Relaxed structures: C2/m As2Te3(001) on C2/c BiVO4(110)

3 cells of As2Te3(001) on 3 of BiVO4(110), with [1-30] along [1-1-2]; the film is strained by +4.8% and +4.6% in the plane and −4.6% along its normal. The learned potential PET-MAD placed the film on the substrate, for up to three pairs of terminations. DFT then relaxed up to 6 Å on each side of the interface, with the rest of the substrate held and the rest of the film rigid, and the same atoms of each slab alone.

The interface (36 As, 24 Bi, 96 O, 54 Te and 24 V atoms), relaxed in r2SCAN+rVV10:
234
Lattice="-7.6648 6.323 0 -7.6664 -6.323 0 0 0 60.48" pbc="T T F"
O -9.778 -2.325 6.782
O -4.667 -2.325 6.782
O -7.222 3.998 6.782
Bi -6.342 -4.201 7.016
Bi -8.897 2.122 7.016
Bi -3.786 2.122 7.016
O -13.42 -0.037 7.195
O -8.31 -0.037 7.195
O -3.199 -0.037 7.195
O -8.209 -5.301 7.658
O -10.763 1.022 7.658
O -5.652 1.022 7.658
V -8.828 -1.511 7.858
V -3.718 -1.511 7.858
V -6.272 4.812 7.858
O -7.395 -2.547 8.153
O -9.949 3.776 8.153
O -4.839 3.776 8.153
O -5.26 -4.105 8.867
O -7.814 2.218 8.867
O -2.704 2.218 8.867
V -8.96 -5.154 9.158
V -11.514 1.169 9.158
V -6.404 1.169 9.158
O -9.644 -1.286 9.396
O -4.534 -1.286 9.396
O -7.088 5.037 9.396
O -12.183 -0.229 9.925
O -7.072 -0.229 9.925
O -1.962 -0.229 9.925
O -7.771 -4.564 10.192
O -10.325 1.76 10.192
O -5.215 1.76 10.192
Bi -11.449 -2.432 10.253
Bi -6.339 -2.432 10.253
Bi -8.893 3.891 10.253
Bi -14.027 0.146 11.503
Bi -8.916 0.146 11.503
Bi -3.806 0.146 11.503
O -10.191 -4.097 11.618
O -5.08 -4.097 11.618
O -7.635 2.226 11.618
O -8.228 -2.155 11.846
O -3.117 -2.155 11.846
O -5.672 4.168 11.846
O -10.783 -1.178 12.278
O -5.672 -1.178 12.278
O -8.227 5.145 12.278
V -8.941 -3.512 12.635
V -11.495 2.811 12.635
V -6.385 2.811 12.635
O -7.664 -4.643 12.926
O -10.218 1.681 12.926
O -5.108 1.681 12.926
O -12.773 0.281 13.522
O -7.663 0.281 13.522
O -2.552 0.281 13.522
V -11.496 -0.85 13.813
V -6.385 -0.85 13.813
V -1.275 -0.85 13.813
O -9.654 -3.183 14.17
O -4.543 -3.183 14.17
O -7.098 3.14 14.17
O -12.209 -2.207 14.602
O -7.099 -2.207 14.602
O -9.653 4.116 14.602
O -10.219 -0.305 14.845
O -5.108 -0.305 14.845
O -7.663 6.018 14.845
Bi -6.386 -4.543 14.977
Bi -8.941 1.78 14.977
Bi -3.83 1.78 14.977
Bi -8.941 -1.89 16.151
Bi -3.831 -1.89 16.151
Bi -6.385 4.433 16.151
O -12.774 0.195 16.282
O -7.663 0.195 16.282
O -2.553 0.195 16.282
O -8.229 -4.226 16.526
O -10.784 2.097 16.526
O -5.673 2.097 16.526
O -10.784 -3.249 16.958
O -5.674 -3.249 16.958
O -8.228 3.074 16.958
V -11.497 0.74 17.315
V -6.386 0.74 17.315
V -1.276 0.74 17.315
O -10.22 -0.391 17.606
O -5.109 -0.391 17.606
O -7.664 5.932 17.606
O -12.775 -1.79 18.202
O -7.664 -1.79 18.202
O -2.554 -1.79 18.202
V -11.498 -2.921 18.493
V -6.387 -2.921 18.493
V -8.941 3.402 18.493
O -12.21 1.069 18.85
O -7.099 1.069 18.85
O -1.989 1.069 18.85
O -7.075 -4.3 19.234
O -9.619 2.024 19.244
O -4.519 2.029 19.259
O -5.115 -2.37 19.516
O -10.242 -2.348 19.52
O -7.687 3.978 19.533
Bi -14.069 -0.294 19.626
Bi -8.944 -0.29 19.606
Bi -3.846 -0.267 19.653
Bi -8.964 -4.025 20.842
Bi -11.546 2.354 20.85
O -7.568 -1.895 20.931
Bi -6.415 2.323 20.866
O -12.726 -1.858 20.956
O -2.448 -1.88 20.963
O -10.788 0.097 21.162
O -5.702 0.112 21.189
O -0.542 0.061 21.241
O -3.111 1.105 21.655
O -13.324 1.191 21.692
O -8.211 1.16 21.767
V -11.445 -1.296 21.925
V -6.375 -1.291 21.976
V -8.914 5.006 22.017
O -10.08 -2.381 22.208
O -4.984 -2.342 22.248
O -7.574 3.878 22.394
O -5.294 2.417 22.926
O -7.913 -3.919 22.965
O -10.418 2.456 22.991
V -6.455 -4.931 23.236
V -3.912 1.344 23.199
V -9.054 1.402 23.254
O -12.117 -1.077 23.461
O -7.126 -1.144 23.476
O -2.028 -1.091 23.495
O -9.592 -0.036 23.846
O -14.617 -0.103 23.886
O -4.507 -0.081 23.913
Bi -8.993 -2.373 24.112
Bi -6.268 4.154 24.13
Bi -3.886 -2.192 24.182
O -2.876 2.126 24.235
O -5.485 -4.151 24.311
O -8.088 2.061 24.612
As -7.77 0.933 26.113
As -7.788 -3.787 26.621
As -8.049 4.854 26.601
Te -10.19 0.673 27.154
Te -10.309 -3.583 27.391
Te -2.838 -1.499 27.387
Te -6.804 2.816 27.813
Te -6.734 -1.801 27.893
Te -14.477 0.421 28.005
As -9.444 -1.598 29.142
As -9.586 2.532 29.2
As -1.897 0.572 29.343
Te -12.035 -1.538 30.2
Te -12.084 2.587 30.21
Te -4.447 0.586 30.256
Te -8.604 -3.645 30.93
Te -8.583 0.624 30.94
Te -8.613 4.819 30.956
As -3.488 -1.518 31.945
As -11.153 0.59 31.945
As -3.487 2.697 31.945
Te -6.163 -1.585 33.363
Te -13.828 0.523 33.363
Te -6.162 2.63 33.363
Te -10.31 -1.547 33.796
Te -2.644 0.561 33.796
Te -10.31 2.668 33.796
As -5.09 -3.674 34.799
As -12.755 -1.566 34.799
As -5.089 0.541 34.799
As -8.791 -3.613 35.953
As -8.79 0.602 35.953
As -8.79 4.818 35.953
Te -3.567 -1.525 36.97
Te -11.233 0.583 36.97
Te -3.567 2.691 36.97
Te -7.704 -5.701 37.379
Te -7.704 -1.486 37.379
Te -7.703 2.73 37.379
As -10.375 -1.538 38.812
As -2.709 0.57 38.812
As -10.374 2.677 38.812
Te -5.294 -3.665 39.793
Te -12.959 -1.557 39.793
Te -5.294 0.55 39.793
Te -9.415 -3.621 40.496
Te -9.415 0.594 40.496
Te -9.414 4.809 40.496
As -4.335 -1.518 41.477
As -12 0.59 41.477
As -4.334 2.697 41.477
Te -7.01 -1.585 42.895
Te -14.675 0.523 42.895
Te -7.01 2.63 42.895
Te -11.157 -1.547 43.328
Te -3.491 0.561 43.328
Te -11.157 2.668 43.328
As -5.937 -3.674 44.33
As -5.937 0.541 44.33
As -5.936 4.757 44.33
As -9.638 -3.613 45.484
As -1.972 -1.506 45.484
As -9.637 0.602 45.484
Te -4.415 -1.525 46.502
Te -12.08 0.583 46.502
Te -4.414 2.691 46.502
Te -8.551 -1.486 46.91
Te -0.885 0.622 46.91
Te -8.55 2.73 46.91
As -11.222 -1.538 48.344
As -3.556 0.57 48.344
As -11.221 2.678 48.344
Te -6.138 -3.638 49.306
Te -6.137 0.577 49.306
Te -6.137 4.793 49.306
Te -10.313 -3.641 50.055
Te -2.647 -1.534 50.055
Te -10.312 0.574 50.055
As -5.21 -1.528 51.032
As -12.876 0.579 51.032
As -5.21 2.687 51.032
Te -7.962 -5.748 52.312
Te -7.961 -1.533 52.312
Te -7.961 2.683 52.312
Te -4.476 -3.632 52.938
Te -12.141 -1.525 52.938
Te -4.475 0.583 52.938
As -6.954 -3.638 53.709
As -6.953 0.577 53.709
As -6.953 4.793 53.709

The strained slab of C2/m As2Te3(001) alone (36 As and 54 Te atoms), relaxed in r2SCAN+rVV10:
90
Lattice="-7.6648 6.323 0 -7.6664 -6.323 0 0 0 40.32" pbc="T T F"
As -7.745 -3.646 6.614
As -7.743 0.57 6.615
As -7.743 4.782 6.614
Te -10.22 -3.651 7.34
Te -2.554 -1.544 7.339
Te -10.219 0.565 7.34
Te -6.772 -1.54 8.086
Te -14.438 0.567 8.085
Te -6.77 2.675 8.089
As -9.525 -1.534 9.262
As -1.859 0.574 9.261
As -9.525 2.682 9.263
Te -12.073 -1.54 10.247
Te -4.406 0.568 10.247
Te -12.074 2.675 10.248
Te -8.585 -3.651 10.985
Te -8.584 0.565 10.985
Te -8.583 4.781 10.986
As -3.489 -1.525 11.964
As -11.154 0.583 11.964
As -3.488 2.691 11.964
Te -6.164 -1.592 13.382
Te -13.829 0.516 13.382
Te -6.163 2.624 13.382
Te -10.311 -1.554 13.815
Te -2.645 0.554 13.815
Te -10.31 2.662 13.815
As -5.091 -3.68 14.818
As -12.756 -1.573 14.818
As -5.09 0.535 14.818
As -8.792 -3.62 15.972
As -8.791 0.596 15.972
As -8.791 4.811 15.972
Te -3.568 -1.531 16.989
Te -11.234 0.576 16.989
Te -3.568 2.684 16.989
Te -7.705 -5.707 17.398
Te -7.704 -1.492 17.398
Te -7.704 2.723 17.398
As -10.376 -1.544 18.831
As -2.71 0.563 18.831
As -10.375 2.671 18.831
Te -5.295 -3.672 19.813
Te -12.96 -1.564 19.813
Te -5.294 0.544 19.813
Te -9.416 -3.628 20.515
Te -9.416 0.587 20.515
Te -9.415 4.803 20.515
As -4.336 -1.525 21.496
As -12.001 0.583 21.496
As -4.335 2.691 21.496
Te -7.011 -1.592 22.914
Te -14.676 0.516 22.914
Te -7.01 2.624 22.914
Te -11.158 -1.554 23.347
Te -3.492 0.554 23.347
Te -11.158 2.662 23.347
As -5.938 -3.68 24.35
As -5.938 0.535 24.35
As -5.937 4.75 24.35
As -9.639 -3.62 25.504
As -1.973 -1.512 25.504
As -9.638 0.596 25.504
Te -4.415 -1.531 26.521
Te -12.081 0.576 26.521
Te -4.415 2.684 26.521
Te -8.552 -1.492 26.93
Te -0.886 0.616 26.93
Te -8.551 2.723 26.93
As -11.223 -1.544 28.363
As -3.557 0.563 28.363
As -11.222 2.671 28.363
Te -6.139 -3.644 29.325
Te -6.138 0.571 29.325
Te -6.137 4.786 29.325
Te -10.313 -3.648 30.075
Te -2.648 -1.54 30.075
Te -10.313 0.568 30.075
As -5.211 -1.535 31.052
As -12.877 0.573 31.052
As -5.211 2.68 31.052
Te -7.963 -5.755 32.331
Te -7.962 -1.539 32.331
Te -7.962 2.676 32.331
Te -4.476 -3.639 32.958
Te -12.142 -1.531 32.958
Te -4.476 0.576 32.958
As -6.955 -3.645 33.728
As -6.954 0.571 33.728
As -6.954 4.786 33.728
